Relaxed structures from a DFT study of the reaction CH3* + H* → CH4(g) (recombinative desorption) at the two atoms of the upper terrace's last dimer (Si-CH3 and Ge-H) on otherwise clean Si(001)-2×1 with rebonded SB steps

They can include metastable forms and reference structures, such as a clean host or a free molecule. Learned potentials proposed many of the starting structures, and made any amorphous part.

A slab (CGeH68Si203), relaxed in r2SCAN+rVV10 with the first 128 atoms held:
273
Lattice="15.3748 0 0 0 30.7495 0 0 0 25" pbc="T T F"
H 1.922 0.789 6
H 5.766 0.789 6
H 9.609 0.789 6
H 13.453 0.789 6
H 1.922 3.055 6
H 5.766 3.055 6
H 9.609 3.055 6
H 13.453 3.055 6
H 1.922 4.633 6
H 5.766 4.633 6
H 9.609 4.633 6
H 13.453 4.633 6
H 1.922 6.899 6
H 5.766 6.899 6
H 9.609 6.899 6
H 13.453 6.899 6
H 1.922 8.476 6
H 5.766 8.476 6
H 9.609 8.476 6
H 13.453 8.476 6
H 1.922 10.742 6
H 5.766 10.742 6
H 9.609 10.742 6
H 13.453 10.742 6
H 1.922 12.32 6
H 5.766 12.32 6
H 9.609 12.32 6
H 13.453 12.32 6
H 1.922 14.586 6
H 5.766 14.586 6
H 9.609 14.586 6
H 13.453 14.586 6
H 1.922 16.164 6
H 5.766 16.164 6
H 9.609 16.164 6
H 13.453 16.164 6
H 1.922 18.43 6
H 5.766 18.43 6
H 9.609 18.43 6
H 13.453 18.43 6
H 1.922 20.007 6
H 5.766 20.007 6
H 9.609 20.007 6
H 13.453 20.007 6
H 1.922 22.273 6
H 5.766 22.273 6
H 9.609 22.273 6
H 13.453 22.273 6
H 1.922 23.851 6
H 5.766 23.851 6
H 9.609 23.851 6
H 13.453 23.851 6
H 1.922 26.117 6
H 5.766 26.117 6
H 9.609 26.117 6
H 13.453 26.117 6
H 1.922 27.695 6
H 5.766 27.695 6
H 9.609 27.695 6
H 13.453 27.695 6
H 1.922 29.961 6
H 5.766 29.961 6
H 9.609 29.961 6
H 13.453 29.961 6
Si 1.922 1.922 6.968
Si 5.766 1.922 6.968
Si 9.609 1.922 6.968
Si 13.453 1.922 6.968
Si 1.922 5.766 6.968
Si 5.766 5.766 6.968
Si 9.609 5.766 6.968
Si 13.453 5.766 6.968
Si 1.922 9.609 6.968
Si 5.766 9.609 6.968
Si 9.609 9.609 6.968
Si 13.453 9.609 6.968
Si 1.922 13.453 6.968
Si 5.766 13.453 6.968
Si 9.609 13.453 6.968
Si 13.453 13.453 6.968
Si 1.922 17.297 6.968
Si 5.766 17.297 6.968
Si 9.609 17.297 6.968
Si 13.453 17.297 6.968
Si 1.922 21.14 6.968
Si 5.766 21.14 6.968
Si 9.609 21.14 6.968
Si 13.453 21.14 6.968
Si 1.922 24.984 6.968
Si 5.766 24.984 6.968
Si 9.609 24.984 6.968
Si 13.453 24.984 6.968
Si 1.922 28.828 6.968
Si 5.766 28.828 6.968
Si 9.609 28.828 6.968
Si 13.453 28.828 6.968
Si 0 1.922 8.327
Si 3.844 1.922 8.327
Si 7.687 1.922 8.327
Si 11.531 1.922 8.327
Si 0 5.766 8.327
Si 3.844 5.766 8.327
Si 7.687 5.766 8.327
Si 11.531 5.766 8.327
Si 0 9.609 8.327
Si 3.844 9.609 8.327
Si 7.687 9.609 8.327
Si 11.531 9.609 8.327
Si 0 13.453 8.327
Si 3.844 13.453 8.327
Si 7.687 13.453 8.327
Si 11.531 13.453 8.327
Si 0 17.297 8.327
Si 3.844 17.297 8.327
Si 7.687 17.297 8.327
Si 11.531 17.297 8.327
Si 0 21.14 8.327
Si 3.844 21.14 8.327
Si 7.687 21.14 8.327
Si 11.531 21.14 8.327
Si 0 24.984 8.327
Si 3.844 24.984 8.327
Si 7.687 24.984 8.327
Si 11.531 24.984 8.327
Si 0 28.828 8.327
Si 3.844 28.828 8.327
Si 7.687 28.828 8.327
Si 11.531 28.828 8.327
Si -0.001 3.834 9.616
Si 7.687 3.834 9.615
Si 3.843 3.854 9.614
Si 11.53 3.854 9.615
Si 0 11.53 9.619
Si 3.881 11.515 9.617
Si 7.68 11.525 9.61
Si 11.562 11.515 9.63
Si 0.013 26.907 9.618
Si 3.891 26.923 9.619
Si 7.701 26.907 9.618
Si 11.578 26.922 9.618
Si 3.854 15.377 9.671
Si 7.66 15.375 9.67
Si 11.554 15.38 9.664
Si 15.345 15.376 9.67
Si 3.873 19.22 9.715
Si 7.66 19.217 9.713
Si 11.56 19.216 9.719
Si 15.342 19.217 9.712
Si 3.851 23.061 9.674
Si 7.651 23.064 9.67
Si 11.537 23.06 9.675
Si 15.338 23.063 9.672
Si 3.84 7.709 9.782
Si 7.687 7.705 9.796
Si 11.532 7.708 9.781
Si 15.37 7.706 9.799
Si 3.84 30.736 9.793
Si 7.685 30.724 9.783
Si 11.528 30.736 9.792
Si 15.372 30.724 9.783
Si 1.922 3.845 10.939
Si 5.765 3.844 10.938
Si 9.608 3.841 10.938
Si 13.451 3.844 10.94
Si 1.945 11.491 10.882
Si 9.605 11.476 10.885
Si 9.611 15.357 10.947
Si 1.954 26.947 10.887
Si 9.643 26.938 10.888
Si 5.792 11.57 10.969
Si 13.481 11.569 10.981
Si 1.91 15.357 10.963
Si 1.916 19.219 11.012
Si 9.606 19.198 11.022
Si 1.905 23.081 10.964
Si 9.588 23.07 10.965
Si 5.804 26.869 10.972
Si 13.49 26.865 10.97
Si 5.752 15.41 11.072
Si 13.443 15.416 11.078
Si 5.747 23.029 11.078
Si 13.433 23.025 11.081
Si 1.923 7.738 11.229
Si 5.758 7.748 11.227
Si 9.616 7.731 11.226
Si 13.442 7.757 11.236
Si 5.769 19.222 11.18
Si 13.455 19.214 11.19
Si 1.911 30.702 11.228
Si 5.768 30.688 11.226
Si 9.599 30.7 11.227
Si 13.455 30.686 11.226
Si 1.926 13.386 12.2
Si 9.627 13.382 12.158
Si 9.614 25.041 12.206
Si 1.927 25.051 12.204
Si 9.609 17.243 12.319
Si 1.903 17.266 12.313
Si 1.902 21.171 12.314
Si 9.589 21.158 12.317
Si 5.74 13.457 12.352
Si 13.407 13.46 12.352
Si 5.733 24.986 12.358
Si 13.421 24.983 12.357
Si 1.816 2.01 12.456
Si 5.867 2.003 12.453
Si 9.499 2.007 12.457
Si 13.552 2.001 12.454
Si 2.031 5.68 12.457
Si 5.656 5.683 12.456
Si 9.716 5.674 12.457
Si 13.342 5.687 12.455
Si 2.009 9.799 12.534
Si 9.723 9.782 12.537
Si 5.771 17.257 12.547
Si 2.001 28.645 12.539
Si 9.688 28.641 12.54
Si 5.657 9.81 12.553
Si 13.338 9.816 12.575
Si 13.455 17.254 12.572
Si 5.774 21.184 12.557
Si 13.462 21.179 12.561
Si 5.66 28.629 12.555
Si 13.346 28.624 12.552
Si 3.843 2.904 13.191
Si 11.528 2.898 13.193
Si 7.684 4.783 13.186
Si 15.372 4.796 13.187
Si 7.705 10.678 13.304
Si 15.368 10.7 13.343
Si 7.681 27.735 13.347
Si 15.368 27.734 13.346
Si 7.745 13.15 13.54
Si 3.806 12.936 13.608
Si 11.45 13.024 13.582
Si 0.028 13.158 13.557
Si 0.036 25.28 13.57
Si 7.724 25.278 13.57
Si 3.802 25.51 13.615
Si 11.488 25.495 13.617
Si 0.106 17.106 13.836
Si 3.746 17.128 13.798
Si 7.792 17.104 13.812
Si 11.425 17.109 13.822
Si 0.106 21.336 13.837
Si 3.744 21.317 13.798
Si 11.428 21.285 13.796
Si 7.79 21.36 13.836
Si 7.681 2.554 13.905
Si 15.37 2.568 13.891
Si 3.844 5.132 13.909
Si 11.531 5.127 13.905
Si 3.816 10.447 13.996
Si 11.502 10.511 13.992
Si 3.813 28.002 13.993
Si 11.501 27.992 13.991
Si 2.882 14.948 14.408
Si 2.878 23.497 14.409
Si 10.573 23.477 14.415
Si 2.915 19.223 14.547
Si 8.444 19.225 14.706
Si 10.672 19.201 14.654
Si 0.694 19.221 14.807
Ge 10.821 14.978 14.949
Si 0.658 15.021 14.999
Si 8.361 15.012 14.977
Si 0.654 23.418 15.017
Si 8.347 23.424 15.024
H 11.318 15.012 16.406
H 6.587 14.991 16.716
C 7.678 15.004 16.73
H 8.027 14.126 17.276
H 8.006 15.897 17.265

A slab (GeH64Si203), relaxed in r2SCAN+rVV10 with the first 128 atoms held:
268
Lattice="15.3748 0 0 0 30.7495 0 0 0 25" pbc="T T F"
H 1.922 0.789 6
H 5.766 0.789 6
H 9.609 0.789 6
H 13.453 0.789 6
H 1.922 3.055 6
H 5.766 3.055 6
H 9.609 3.055 6
H 13.453 3.055 6
H 1.922 4.633 6
H 5.766 4.633 6
H 9.609 4.633 6
H 13.453 4.633 6
H 1.922 6.899 6
H 5.766 6.899 6
H 9.609 6.899 6
H 13.453 6.899 6
H 1.922 8.476 6
H 5.766 8.476 6
H 9.609 8.476 6
H 13.453 8.476 6
H 1.922 10.742 6
H 5.766 10.742 6
H 9.609 10.742 6
H 13.453 10.742 6
H 1.922 12.32 6
H 5.766 12.32 6
H 9.609 12.32 6
H 13.453 12.32 6
H 1.922 14.586 6
H 5.766 14.586 6
H 9.609 14.586 6
H 13.453 14.586 6
H 1.922 16.164 6
H 5.766 16.164 6
H 9.609 16.164 6
H 13.453 16.164 6
H 1.922 18.43 6
H 5.766 18.43 6
H 9.609 18.43 6
H 13.453 18.43 6
H 1.922 20.007 6
H 5.766 20.007 6
H 9.609 20.007 6
H 13.453 20.007 6
H 1.922 22.273 6
H 5.766 22.273 6
H 9.609 22.273 6
H 13.453 22.273 6
H 1.922 23.851 6
H 5.766 23.851 6
H 9.609 23.851 6
H 13.453 23.851 6
H 1.922 26.117 6
H 5.766 26.117 6
H 9.609 26.117 6
H 13.453 26.117 6
H 1.922 27.695 6
H 5.766 27.695 6
H 9.609 27.695 6
H 13.453 27.695 6
H 1.922 29.961 6
H 5.766 29.961 6
H 9.609 29.961 6
H 13.453 29.961 6
Si 1.922 1.922 6.968
Si 5.766 1.922 6.968
Si 9.609 1.922 6.968
Si 13.453 1.922 6.968
Si 1.922 5.766 6.968
Si 5.766 5.766 6.968
Si 9.609 5.766 6.968
Si 13.453 5.766 6.968
Si 1.922 9.609 6.968
Si 5.766 9.609 6.968
Si 9.609 9.609 6.968
Si 13.453 9.609 6.968
Si 1.922 13.453 6.968
Si 5.766 13.453 6.968
Si 9.609 13.453 6.968
Si 13.453 13.453 6.968
Si 1.922 17.297 6.968
Si 5.766 17.297 6.968
Si 9.609 17.297 6.968
Si 13.453 17.297 6.968
Si 1.922 21.14 6.968
Si 5.766 21.14 6.968
Si 9.609 21.14 6.968
Si 13.453 21.14 6.968
Si 1.922 24.984 6.968
Si 5.766 24.984 6.968
Si 9.609 24.984 6.968
Si 13.453 24.984 6.968
Si 1.922 28.828 6.968
Si 5.766 28.828 6.968
Si 9.609 28.828 6.968
Si 13.453 28.828 6.968
Si 0 1.922 8.327
Si 3.844 1.922 8.327
Si 7.687 1.922 8.327
Si 11.531 1.922 8.327
Si 0 5.766 8.327
Si 3.844 5.766 8.327
Si 7.687 5.766 8.327
Si 11.531 5.766 8.327
Si 0 9.609 8.327
Si 3.844 9.609 8.327
Si 7.687 9.609 8.327
Si 11.531 9.609 8.327
Si 0 13.453 8.327
Si 3.844 13.453 8.327
Si 7.687 13.453 8.327
Si 11.531 13.453 8.327
Si 0 17.297 8.327
Si 3.844 17.297 8.327
Si 7.687 17.297 8.327
Si 11.531 17.297 8.327
Si 0 21.14 8.327
Si 3.844 21.14 8.327
Si 7.687 21.14 8.327
Si 11.531 21.14 8.327
Si 0 24.984 8.327
Si 3.844 24.984 8.327
Si 7.687 24.984 8.327
Si 11.531 24.984 8.327
Si 0 28.828 8.327
Si 3.844 28.828 8.327
Si 7.687 28.828 8.327
Si 11.531 28.828 8.327
Si 0 3.834 9.616
Si 7.688 3.834 9.615
Si 3.843 3.854 9.614
Si 11.531 3.853 9.614
Si 3.863 11.515 9.613
Si 7.661 11.524 9.609
Si 11.537 11.519 9.64
Si 15.362 11.528 9.616
Si 0.014 26.907 9.617
Si 3.892 26.923 9.619
Si 7.701 26.907 9.618
Si 11.578 26.922 9.618
Si 3.861 15.374 9.674
Si 7.674 15.372 9.683
Si 11.558 15.379 9.669
Si 15.348 15.377 9.67
Si 3.872 19.221 9.713
Si 7.661 19.219 9.71
Si 11.565 19.219 9.715
Si 15.341 19.217 9.712
Si 3.851 23.061 9.674
Si 7.65 23.064 9.67
Si 11.534 23.06 9.676
Si 15.339 23.063 9.671
Si -0.001 7.705 9.797
Si 3.838 7.706 9.776
Si 7.69 7.704 9.794
Si 11.539 7.706 9.776
Si 3.84 30.737 9.792
Si 7.686 30.724 9.783
Si 11.528 30.737 9.792
Si 15.373 30.724 9.783
Si 1.923 3.844 10.939
Si 5.765 3.841 10.937
Si 9.609 3.839 10.938
Si 13.451 3.843 10.939
Si 1.93 11.488 10.882
Si 9.566 11.488 10.904
Si 1.956 26.947 10.887
Si 9.643 26.944 10.887
Si 5.77 11.565 10.959
Si 13.468 11.571 10.977
Si 1.914 15.358 10.963
Si 9.628 15.361 10.974
Si 1.917 19.219 11.011
Si 9.611 19.217 11.011
Si 1.904 23.081 10.964
Si 9.584 23.078 10.967
Si 5.804 26.871 10.972
Si 13.491 26.867 10.969
Si 5.762 15.4 11.078
Si 13.449 15.419 11.08
Si 5.747 23.033 11.078
Si 13.434 23.028 11.077
Si 1.925 7.734 11.229
Si 5.756 7.734 11.214
Si 9.627 7.716 11.218
Si 13.447 7.75 11.234
Si 5.769 19.227 11.175
Si 13.456 19.214 11.193
Si 1.911 30.702 11.228
Si 5.768 30.689 11.225
Si 9.6 30.703 11.227
Si 13.456 30.687 11.226
Si 1.924 13.386 12.196
Si 9.637 13.395 12.214
Si 9.611 25.048 12.205
Si 1.928 25.051 12.204
Si 13.412 13.461 12.349
Si 1.905 17.267 12.315
Si 9.634 17.275 12.326
Si 1.903 21.171 12.312
Si 9.591 21.165 12.318
Si 5.726 13.441 12.358
Si 5.736 24.99 12.359
Si 13.423 24.985 12.356
Si 1.816 2.01 12.457
Si 5.869 2.003 12.453
Si 9.499 2.009 12.458
Si 13.553 2.002 12.455
Si 2.033 5.678 12.458
Si 5.657 5.679 12.454
Si 9.724 5.668 12.459
Si 13.343 5.683 12.457
Si 2.017 9.793 12.534
Si 5.65 9.795 12.521
Si 9.739 9.761 12.528
Si 5.762 17.26 12.534
Si 2.002 28.645 12.539
Si 9.689 28.647 12.535
Si 13.372 9.813 12.565
Si 13.45 17.254 12.578
Si 5.774 21.188 12.556
Si 13.465 21.185 12.557
Si 5.66 28.632 12.553
Si 13.349 28.625 12.55
Si 3.844 2.904 13.191
Si 11.529 2.902 13.193
Si 0 4.793 13.188
Si 7.687 4.782 13.184
Si 7.714 10.584 13.305
Si 7.682 27.742 13.342
Si 15.369 27.732 13.343
Si 0.012 10.708 13.35
Si 3.793 12.927 13.611
Si 7.697 13.022 13.576
Si 11.476 13.056 13.615
Si 0.032 13.165 13.557
Si 0.037 25.28 13.57
Si 7.724 25.292 13.573
Si 3.804 25.513 13.615
Si 11.489 25.497 13.612
Si 0.105 17.102 13.834
Si 3.747 17.129 13.8
Si 7.784 17.159 13.784
Si 0.107 21.341 13.836
Si 3.744 21.32 13.796
Si 11.434 21.288 13.791
Si 7.786 21.391 13.839
Si 7.682 2.555 13.908
Si 15.371 2.565 13.896
Si 3.847 5.132 13.912
Si 11.535 5.129 13.917
Si 11.528 10.558 13.913
Si 11.436 17.06 13.854
Si 3.826 10.434 13.985
Si 3.814 28.003 13.993
Si 11.501 27.989 13.98
Si 2.882 14.946 14.408
Si 8.698 14.98 14.448
Si 2.877 23.501 14.407
Si 10.573 23.48 14.409
Si 2.919 19.226 14.547
Si 10.72 19.186 14.634
Si 8.487 19.26 14.637
Si 0.696 19.221 14.791
Si 0.658 15.022 15.006
Si 0.654 23.42 15.024
Si 8.345 23.444 15.036
Ge 10.971 14.966 15.201

A slab (GeH64Si203), relaxed in r2SCAN+rVV10 with the first 128 atoms held:
268
Lattice="15.3748 0 0 0 30.7495 0 0 0 25" pbc="T T F"
H 1.922 0.789 6
H 5.766 0.789 6
H 9.609 0.789 6
H 13.453 0.789 6
H 1.922 3.055 6
H 5.766 3.055 6
H 9.609 3.055 6
H 13.453 3.055 6
H 1.922 4.633 6
H 5.766 4.633 6
H 9.609 4.633 6
H 13.453 4.633 6
H 1.922 6.899 6
H 5.766 6.899 6
H 9.609 6.899 6
H 13.453 6.899 6
H 1.922 8.476 6
H 5.766 8.476 6
H 9.609 8.476 6
H 13.453 8.476 6
H 1.922 10.742 6
H 5.766 10.742 6
H 9.609 10.742 6
H 13.453 10.742 6
H 1.922 12.32 6
H 5.766 12.32 6
H 9.609 12.32 6
H 13.453 12.32 6
H 1.922 14.586 6
H 5.766 14.586 6
H 9.609 14.586 6
H 13.453 14.586 6
H 1.922 16.164 6
H 5.766 16.164 6
H 9.609 16.164 6
H 13.453 16.164 6
H 1.922 18.43 6
H 5.766 18.43 6
H 9.609 18.43 6
H 13.453 18.43 6
H 1.922 20.007 6
H 5.766 20.007 6
H 9.609 20.007 6
H 13.453 20.007 6
H 1.922 22.273 6
H 5.766 22.273 6
H 9.609 22.273 6
H 13.453 22.273 6
H 1.922 23.851 6
H 5.766 23.851 6
H 9.609 23.851 6
H 13.453 23.851 6
H 1.922 26.117 6
H 5.766 26.117 6
H 9.609 26.117 6
H 13.453 26.117 6
H 1.922 27.695 6
H 5.766 27.695 6
H 9.609 27.695 6
H 13.453 27.695 6
H 1.922 29.961 6
H 5.766 29.961 6
H 9.609 29.961 6
H 13.453 29.961 6
Si 1.922 1.922 6.968
Si 5.766 1.922 6.968
Si 9.609 1.922 6.968
Si 13.453 1.922 6.968
Si 1.922 5.766 6.968
Si 5.766 5.766 6.968
Si 9.609 5.766 6.968
Si 13.453 5.766 6.968
Si 1.922 9.609 6.968
Si 5.766 9.609 6.968
Si 9.609 9.609 6.968
Si 13.453 9.609 6.968
Si 1.922 13.453 6.968
Si 5.766 13.453 6.968
Si 9.609 13.453 6.968
Si 13.453 13.453 6.968
Si 1.922 17.297 6.968
Si 5.766 17.297 6.968
Si 9.609 17.297 6.968
Si 13.453 17.297 6.968
Si 1.922 21.14 6.968
Si 5.766 21.14 6.968
Si 9.609 21.14 6.968
Si 13.453 21.14 6.968
Si 1.922 24.984 6.968
Si 5.766 24.984 6.968
Si 9.609 24.984 6.968
Si 13.453 24.984 6.968
Si 1.922 28.828 6.968
Si 5.766 28.828 6.968
Si 9.609 28.828 6.968
Si 13.453 28.828 6.968
Si 0 1.922 8.327
Si 3.844 1.922 8.327
Si 7.687 1.922 8.327
Si 11.531 1.922 8.327
Si 0 5.766 8.327
Si 3.844 5.766 8.327
Si 7.687 5.766 8.327
Si 11.531 5.766 8.327
Si 0 9.609 8.327
Si 3.844 9.609 8.327
Si 7.687 9.609 8.327
Si 11.531 9.609 8.327
Si 0 13.453 8.327
Si 3.844 13.453 8.327
Si 7.687 13.453 8.327
Si 11.531 13.453 8.327
Si 0 17.297 8.327
Si 3.844 17.297 8.327
Si 7.687 17.297 8.327
Si 11.531 17.297 8.327
Si 0 21.14 8.327
Si 3.844 21.14 8.327
Si 7.687 21.14 8.327
Si 11.531 21.14 8.327
Si 0 24.984 8.327
Si 3.844 24.984 8.327
Si 7.687 24.984 8.327
Si 11.531 24.984 8.327
Si 0 28.828 8.327
Si 3.844 28.828 8.327
Si 7.687 28.828 8.327
Si 11.531 28.828 8.327
Si 3.845 3.834 9.616
Si 11.532 3.834 9.616
Si 0.002 3.854 9.615
Si 7.689 3.854 9.614
Si 3.825 11.529 9.616
Si 7.638 11.517 9.619
Si 11.509 11.534 9.624
Si 15.325 11.512 9.615
Si 3.832 26.908 9.618
Si 7.641 26.923 9.619
Si 11.519 26.908 9.618
Si 15.329 26.923 9.619
Si 3.877 15.373 9.67
Si 7.682 15.374 9.677
Si 11.572 15.372 9.67
Si 15.366 15.375 9.675
Si 3.876 19.219 9.709
Si 7.659 19.218 9.716
Si 11.565 19.219 9.709
Si 15.347 19.219 9.714
Si 3.879 23.063 9.672
Si 7.68 23.06 9.675
Si 11.564 23.063 9.673
Si 15.366 23.061 9.673
Si 0.004 7.708 9.78
Si 3.845 7.704 9.794
Si 7.69 7.708 9.78
Si 11.535 7.704 9.794
Si 0.004 30.737 9.793
Si 3.846 30.724 9.783
Si 7.691 30.737 9.792
Si 11.534 30.724 9.783
Si 1.923 3.843 10.939
Si 5.768 3.844 10.939
Si 9.61 3.846 10.938
Si 13.455 3.843 10.939
Si 1.885 11.489 10.886
Si 9.563 11.513 10.903
Si 1.89 26.946 10.886
Si 9.578 26.946 10.886
Si 5.723 11.566 10.965
Si 13.416 11.567 10.968
Si 1.938 15.355 10.964
Si 9.635 15.36 10.963
Si 1.929 19.218 11.01
Si 9.617 19.216 11.012
Si 1.938 23.08 10.964
Si 9.625 23.079 10.969
Si 5.729 26.868 10.971
Si 13.416 26.868 10.971
Si 5.782 15.407 11.076
Si 13.472 15.405 11.084
Si 5.784 23.027 11.08
Si 13.471 23.028 11.078
Si 1.921 7.734 11.228
Si 5.774 7.748 11.224
Si 9.608 7.737 11.224
Si 13.464 7.748 11.226
Si 5.764 19.218 11.182
Si 13.454 19.218 11.181
Si 1.933 30.702 11.228
Si 5.764 30.688 11.226
Si 9.62 30.704 11.227
Si 13.451 30.688 11.226
Si 1.914 13.385 12.202
Si 9.627 13.409 12.24
Si 1.918 25.05 12.203
Si 9.601 25.051 12.204
Si 1.945 17.265 12.312
Si 9.65 17.268 12.311
Si 1.942 21.17 12.312
Si 9.625 21.165 12.32
Si 5.787 13.447 12.351
Si 13.478 13.443 12.36
Si 5.798 24.986 12.358
Si 13.485 24.985 12.358
Si 2.031 2.01 12.457
Si 5.667 2.003 12.454
Si 9.719 2.012 12.456
Si 13.354 2.003 12.454
Si 1.815 5.677 12.457
Si 5.876 5.685 12.454
Si 9.503 5.681 12.457
Si 13.564 5.684 12.454
Si 1.836 9.791 12.538
Si 5.875 9.808 12.547
Si 9.521 9.794 12.535
Si 1.845 28.644 12.538
Si 9.531 28.647 12.537
Si 13.57 9.806 12.55
Si 5.757 17.253 12.551
Si 13.445 17.257 12.554
Si 5.755 21.179 12.558
Si 13.447 21.182 12.555
Si 5.868 28.628 12.552
Si 13.557 28.628 12.553
Si 0.003 2.901 13.193
Si 7.691 2.903 13.193
Si 3.847 4.788 13.187
Si 11.535 4.79 13.186
Si 3.849 10.694 13.342
Si 11.541 10.701 13.317
Si 3.85 27.734 13.35
Si 11.537 27.737 13.347
Si 0.04 12.932 13.612
Si 7.707 12.919 13.622
Si 11.513 13.124 13.607
Si 3.803 13.152 13.568
Si 3.808 25.279 13.571
Si 11.493 25.281 13.569
Si 0.043 25.505 13.614
Si 7.729 25.503 13.616
Si 0.1 17.123 13.795
Si 3.742 17.102 13.833
Si 7.796 17.093 13.77
Si 11.44 17.08 13.84
Si 0.101 21.312 13.799
Si 3.738 21.335 13.835
Si 7.782 21.296 13.804
Si 11.43 21.343 13.834
Si 3.85 2.56 13.9
Si 11.538 2.562 13.899
Si 0.001 5.131 13.907
Si 7.688 5.133 13.906
Si 0.032 10.443 13.994
Si 7.716 10.436 13.99
Si 0.031 27.996 13.985
Si 7.717 27.996 13.981
Si 0.97 14.944 14.403
Si 8.668 14.899 14.409
Si 0.973 23.492 14.404
Si 8.643 23.484 14.411
Si 0.937 19.216 14.54
Si 8.602 19.192 14.546
Si 10.828 19.208 14.732
Si 3.158 19.218 14.809
Si 3.194 15.02 15.015
Si 3.196 23.415 15.022
Si 10.868 23.417 15.007
Ge 10.951 14.99 15.254
